Relaxed surfaces of MnGaAlInTi4 (Pmmm)

Miller indices refer to the conventional cell with roughly a = 5.7 Å, b = 5.7 Å, c = 4.1 Å. A slab's termination, or an adsorbate's site, needn't be the most stable one. Unless it was free, the lattice is the bulk crystal's, which may come from another functional.

A (100) slab (2 Al, 2 Ga, 2 In, 2 Mn and 8 Ti atoms, net moment 1.9 μB), relaxed in r2SCAN with the first 8 atoms held:
16
Lattice="4.1149 0 0 0 5.7246 0 0 0 24.6297" pbc="T T F"
Mn 0 0 10.203
Al 0 2.862 10.203
Ti 2.057 1.368 11.573
Ti 2.057 4.356 11.573
Ga 0 0 13.057
In 0 2.862 13.057
Ti 2.057 1.368 14.54
Ti 2.057 4.356 14.54
In 0 2.862 7.252
Ga 0 0 7.586
Ti 2.057 1.391 8.787
Ti 2.057 4.334 8.787
Mn 0 0 15.893
Al 0 2.862 15.998
Ti 2.057 1.325 17.15
Ti 2.057 4.399 17.15

A (100) slab (4 Al, 4 Ga, 4 In, 4 Mn and 16 Ti atoms, net moment 3.9 μB), relaxed in r2SCAN:
32
Lattice="5.7246 0 0 0 8.2298 0 0 0 26.1131" pbc="T T F"
In 2.862 0 7.296
Ga 0 0 7.601
Ti 1.363 2.039 8.877
Ti 4.361 2.039 8.877
Ti 1.363 6.191 8.877
Ti 4.361 6.191 8.877
Al 2.862 4.115 10.086
Al 2.862 0 10.193
Mn 0 4.115 10.2
Mn 0 0 10.271
Ti 1.372 2.06 11.569
Ti 4.353 2.06 11.569
Ti 1.372 6.17 11.569
Ti 4.353 6.17 11.569
In 2.862 4.115 13.034
Ga 0 0 13.063
In 2.862 0 13.079
Ga 0 4.115 13.051
Ti 1.372 2.055 14.544
Ti 4.353 2.055 14.544
Ti 1.372 6.175 14.544
Ti 4.353 6.175 14.544
Mn 0 4.115 15.842
Mn 0 0 15.913
Al 2.862 4.115 15.92
Al 2.862 0 16.027
Ti 1.363 2.076 17.236
Ti 4.361 2.076 17.236
Ti 1.363 6.154 17.236
Ti 4.361 6.154 17.236
Ga 0 4.115 18.512
In 2.862 4.115 18.817

A (010) slab (2 Al, 2 Ga, 2 In, 2 Mn and 8 Ti atoms, net moment 2 μB), relaxed in r2SCAN with the first 8 atoms held:
16
Lattice="4.1149 0 0 0 5.7065 0 0 0 24.6554" pbc="T T F"
Ti 2.057 1.37 10.087
Ti 2.057 4.337 10.087
Al 0 0 11.581
In 0 2.853 11.581
Ti 2.057 1.37 13.075
Ti 2.057 4.337 13.075
Mn 0 0 14.443
Ga 0 2.853 14.443
Ti 2.057 1.336 7.499
Ti 2.057 4.37 7.499
Ga 0 2.853 8.588
Mn 0 0 8.762
Ti 2.057 1.393 15.817
Ti 2.057 4.313 15.817
Al 0 0 17.127
In 0 2.853 17.392

A (110) slab (3 Al, 3 Ga, 3 In, 3 Mn and 12 Ti atoms, net moment 1.7 μB), relaxed in r2SCAN with the first 8 atoms held:
24
Lattice="4.1149 0 0 0 8.0831 0 0 0 24.8923" pbc="T T F"
Ti 2.057 4.027 11.392
Al 0 2.002 11.476
Ga 0 6.043 11.476
Ti 2.057 8.06 11.56
Ti 2.057 1.911 13.501
In 0 4.016 13.497
Ti 2.057 6.121 13.493
Mn 0 8.057 13.497
Ti 2.057 0.049 7.396
Ga 0 2.078 7.503
Al 0 5.999 7.474
Ti 2.057 3.987 7.572
Ti 2.057 5.957 9.447
In 0 8.067 9.428
Ti 2.057 2.095 9.453
Mn 0 4.033 9.455
Ga 0 1.915 15.507
Al 0 6.099 15.501
Ti 2.057 8.058 15.475
Ti 2.057 4 15.595
Ti 2.057 1.991 17.395
Mn 0 4.012 17.402
Ti 2.057 6.019 17.396
In 0 8.042 17.765

A (021) slab (5 Al, 5 Ga, 5 In, 5 Mn and 20 Ti atoms, net moment 7.1 μB), relaxed in r2SCAN with the first 8 atoms held:
40
Lattice="5.7065 0 0 0 10.025 0 0 0 24.2019" pbc="T T F"
Ti 1.37 2.361 12.049
Ti 4.337 2.361 12.049
Al 0 4.903 12.101
In 2.853 4.903 12.101
Mn 0 9.916 12.101
Ga 2.853 9.916 12.101
Ti 1.37 7.446 12.152
Ti 4.337 7.446 12.152
In 2.853 1.638 7.081
Ga 2.853 6.67 7.297
Al 0 1.685 7.395
Mn 0 6.682 7.438
Ti 1.36 9.135 7.477
Ti 4.347 9.135 7.477
Ti 1.4 4.168 7.569
Ti 4.307 4.168 7.569
Ga 2.853 3.235 9.744
Mn 0 3.28 9.719
Ti 1.374 5.742 9.706
Ti 4.333 5.742 9.706
Ti 1.374 0.811 9.767
Ti 4.333 0.811 9.767
Al 0 8.311 9.79
In 2.853 8.269 9.76
Al 0 1.496 14.411
In 2.853 1.538 14.442
Ti 1.374 8.996 14.435
Ti 4.333 8.996 14.435
Ti 1.374 4.064 14.495
Ti 4.333 4.064 14.495
Mn 0 6.527 14.483
Ga 2.853 6.572 14.458
Ti 1.4 5.639 16.633
Ti 4.307 5.639 16.633
Ti 1.36 0.672 16.725
Ti 4.347 0.672 16.725
Mn 0 3.125 16.764
Al 0 8.122 16.807
Ga 2.853 3.137 16.905
In 2.853 8.169 17.121

A (201) slab (5 Al, 5 Ga, 5 In, 5 Mn and 20 Ti atoms, net moment 6.9 μB), relaxed in r2SCAN:
40
Lattice="5.7246 0 0 0 10.0147 0 0 0 24.1722" pbc="T T F"
In 2.862 8.394 7.12
Al 2.862 3.367 7.291
Mn 0 3.361 7.41
Ga 0 8.363 7.434
Ti 1.358 0.888 7.492
Ti 4.367 0.888 7.492
Ti 1.383 5.896 7.533
Ti 4.341 5.896 7.533
Ti 1.373 4.315 9.696
Ti 4.351 4.315 9.696
Mn 0 6.77 9.696
Al 2.862 6.801 9.715
Ga 0 1.764 9.791
In 2.862 1.8 9.771
Ti 1.372 9.253 9.769
Ti 4.352 9.253 9.769
Ti 1.367 7.65 11.996
Ti 4.358 7.65 11.996
Mn 0 0.13 12.086
Al 2.862 0.13 12.086
Ga 0 5.137 12.086
In 2.862 5.137 12.086
Ti 1.367 2.625 12.176
Ti 4.358 2.625 12.176
Ti 1.372 1.021 14.403
Ti 4.352 1.021 14.403
Ga 0 8.51 14.381
In 2.862 8.474 14.401
Mn 0 3.504 14.476
Al 2.862 3.473 14.457
Ti 1.373 5.959 14.477
Ti 4.351 5.959 14.477
Ti 1.383 4.378 16.639
Ti 4.341 4.378 16.639
Ga 0 1.911 16.738
Ti 1.358 9.386 16.68
Ti 4.367 9.386 16.68
Mn 0 6.913 16.762
Al 2.862 6.907 16.882
In 2.862 1.88 17.052

A (101) slab (8 Al, 8 Ga, 8 In, 8 Mn and 32 Ti atoms, net moment 8.5 μB), relaxed in r2SCAN:
64
Lattice="5.7246 0 0 0 14.0708 0 0 0 28.0506" pbc="T T F"
Mn 0 0.993 7.959
Al 2.862 1.065 8.046
In 2.862 5.701 8.309
Ti 1.39 9.739 8.512
Ti 4.334 9.739 8.512
Ti 1.345 3.277 8.619
Ti 4.38 3.277 8.619
Ga 0 5.604 8.653
In 2.862 12.202 8.772
Ga 0 11.994 9.15
Ti 1.367 7.505 9.984
Ti 4.358 7.505 9.984
Ti 1.331 0.2 10.142
Ti 4.393 0.2 10.142
Mn 0 2.412 10.68
Al 2.862 2.428 10.687
Mn 0 9.643 10.705
Al 2.862 9.665 10.795
Ti 1.386 4.771 11.26
Ti 4.338 4.771 11.26
Ti 1.37 11.827 11.654
Ti 4.355 11.827 11.654
Ga 0 7.122 12.389
In 2.862 7.139 12.395
Ga 0 0.089 12.561
In 2.862 0.093 12.556
Ti 1.357 2.52 13.015
Ti 4.368 2.52 13.015
Ti 1.347 9.544 13.141
Ti 4.377 9.544 13.141
Mn 0 4.82 13.833
Al 2.862 4.817 13.873
Mn 0 11.842 14.218
Al 2.862 11.846 14.177
Ti 1.347 7.119 14.909
Ti 4.377 7.119 14.909
Ti 1.357 0.071 15.035
Ti 4.368 0.071 15.035
Ga 0 2.503 15.489
In 2.862 2.498 15.495
Ga 0 9.54 15.662
In 2.862 9.523 15.655
Ti 1.37 4.835 16.397
Ti 4.355 4.835 16.397
Ti 1.386 11.892 16.79
Ti 4.338 11.892 16.79
Mn 0 7.019 17.346
Al 2.862 6.998 17.256
Mn 0 0.179 17.371
Al 2.862 0.164 17.364
Ti 1.331 2.392 17.909
Ti 4.393 2.392 17.909
Ti 1.367 9.157 18.067
Ti 4.358 9.157 18.067
Ga 0 4.668 18.901
In 2.862 4.461 19.278
Ga 0 11.059 19.398
Ti 1.345 13.385 19.432
Ti 4.38 13.385 19.432
Ti 1.39 6.923 19.538
Ti 4.334 6.923 19.538
In 2.862 10.961 19.741
Al 2.862 1.526 20.005
Mn 0 1.598 20.091

A (210) slab (5 Al, 5 Ga, 5 In, 5 Mn and 20 Ti atoms, net moment 3.8 μB), relaxed in r2SCAN with the first 14 atoms held:
40
Lattice="4.1149 0 0 0 12.7926 0 0 0 27.3667" pbc="T T F"
Mn 0 5.091 11.74
Ga 0 11.487 11.74
Ti 2.057 6.927 12.356
Ti 2.057 0.581 12.457
Al 0 2.529 13.017
In 0 8.926 13.017
Ti 2.057 4.477 13.577
Ti 2.057 10.924 13.678
Ga 0 6.364 14.294
Mn 0 12.76 14.294
Ti 2.057 1.803 14.909
Ti 2.057 8.25 15.011
In 0 3.802 15.571
Al 0 10.199 15.571
Ti 2.057 10.921 7.604
In 0 6.353 7.811
Al 0 12.764 7.986
Ti 2.057 1.932 8.551
Ti 2.057 8.327 8.616
Mn 0 10.217 9.206
Ga 0 3.83 9.262
Ti 2.057 5.622 9.835
Ti 2.057 12.109 9.867
Al 0 7.613 10.432
In 0 1.278 10.471
Ti 2.057 9.593 10.978
Ti 2.057 3.233 11.151
Ti 2.057 5.817 16.221
Ti 2.057 12.136 16.151
Ga 0 1.188 16.783
Mn 0 7.604 16.761
Ti 2.057 3.155 17.515
Ti 2.057 9.531 17.484
Al 0 5.169 18.175
In 0 11.465 18.343
Ti 2.057 0.705 18.599
Ti 2.057 7.011 18.647
Ga 0 8.721 19.091
Mn 0 2.572 19.216
Ti 2.057 4.31 19.845

A (100) slab (8 Al, 8 Ga, 8 In, 8 Mn and 32 Ti atoms, net moment 8.1 μB), relaxed in r2SCAN:
64
Lattice="7.0501 0 0 -2.5567 13.365 0 0 0 26.1131" pbc="T T F"
In 2.452 1.645 7.281
In -0.226 5.055 7.254
Ga 4.592 3.313 7.624
Ga 0.255 0.042 7.696
Ti -0.064 2.527 8.747
Ti 4.892 0.789 8.839
Ti 2.225 4.242 8.756
Ti 4.5 5.787 8.905
Ti -0.148 7.524 8.889
Ti -0.09 12.391 8.873
Ti 2.015 9.176 9.014
Ti 4.638 10.99 8.967
Al 2.34 1.634 10.124
Al 4.515 8.375 10.105
Mn 4.648 3.334 10.24
Al -0.112 5.011 10.162
Mn 2.189 6.684 10.218
Al 2.222 11.678 10.198
Mn -0.158 10.014 10.265
Mn -2.515 13.345 10.306
Ti -0.095 2.453 11.498
Ti 2.335 4.2 11.483
Ti -0.099 7.574 11.537
Ti 4.74 0.831 11.567
Ti 4.54 5.845 11.571
Ti 2.157 9.144 11.642
Ti 4.574 10.876 11.638
Ti -0.234 12.454 11.559
In 2.318 1.661 13.022
Ga 4.643 3.331 13.024
In -0.081 5.003 13.006
Ga 2.238 6.674 13.043
In 4.565 8.344 13.091
Ga -0.16 10.014 13.089
In 2.166 11.686 13.107
Ga 4.485 13.356 13.07
Ti -0.089 2.462 14.471
Ti 2.328 4.193 14.475
Ti -0.064 7.513 14.546
Ti -0.264 12.528 14.543
Ti 4.704 0.891 14.576
Ti 4.57 5.771 14.554
Ti 2.152 9.136 14.615
Ti 4.582 10.882 14.63
Mn 4.646 3.331 15.848
Mn 2.288 6.663 15.807
Mn 6.993 0.002 15.895
Al -0.024 4.995 15.915
Mn -0.155 10.016 15.873
Al 2.268 1.692 16.008
Al 4.587 8.317 15.989
Al 2.134 11.693 15.951
Ti -0.231 2.494 17.099
Ti 2.391 4.308 17.147
Ti 4.656 0.841 17.224
Ti 4.714 5.709 17.24
Ti -0.303 12.469 17.208
Ti 0.089 7.472 17.275
Ti 2.183 9.209 17.366
Ti 4.472 10.925 17.358
Ga 2.502 6.725 18.417
Ga -0.212 9.995 18.489
In 4.699 8.328 18.832
In 2.02 11.738 18.859
